Relaxed structures from a DFT study of gaseous SiH3(NHtBu); name: (tert-butylamino)silane

They can include metastable forms and fragments. An ion may have rearranged or come apart. Learned potentials proposed many of the starting structures.

The neutral form of SiH3(NHtBu) (4 C, 13 H, 1 N and 1 Si atoms, singlet), relaxed in ωB97X-D3(BJ):
19
pbc="F F F"
Si -0.847 -1.381 -1.73
H -0.778 -2.85 -1.954
H -2.262 -0.934 -1.824
H -0.117 -0.699 -2.841
C -0.853 1.229 -0.057
C 0.171 0.191 0.414
C 1.582 0.614 -0.026
C 0.116 0.069 1.942
N -0.182 -1.112 -0.169
H -0.828 1.347 -1.154
H -1.872 0.933 0.236
H -0.633 2.213 0.383
H 1.864 1.588 0.406
H 2.326 -0.132 0.298
H 1.635 0.693 -1.124
H 0.826 -0.698 2.295
H -0.894 -0.224 2.268
H 0.382 1.022 2.426
H 0.366 -1.869 0.212

The cation of SiH3(NHtBu) (4 C, 13 H, 1 N and 1 Si atoms, charge +1, doublet), relaxed in ωB97X-D3(BJ):
19
pbc="F F F"
Si -0.938 -1.435 -1.788
H -0.706 -2.876 -1.977
H -2.338 -1.066 -1.508
H -0.282 -0.572 -2.79
C -0.831 1.248 -0.136
C 0.163 0.218 0.395
C 1.628 0.601 -0.002
C 0.07 0.04 1.921
N -0.044 -1.067 -0.233
H -0.75 1.374 -1.227
H -1.865 0.973 0.122
H -0.618 2.224 0.321
H 1.845 1.563 0.485
H 2.353 -0.144 0.356
H 1.725 0.72 -1.09
H 0.793 -0.706 2.287
H -0.945 -0.264 2.219
H 0.3 1 2.403
H 0.442 -1.83 0.243
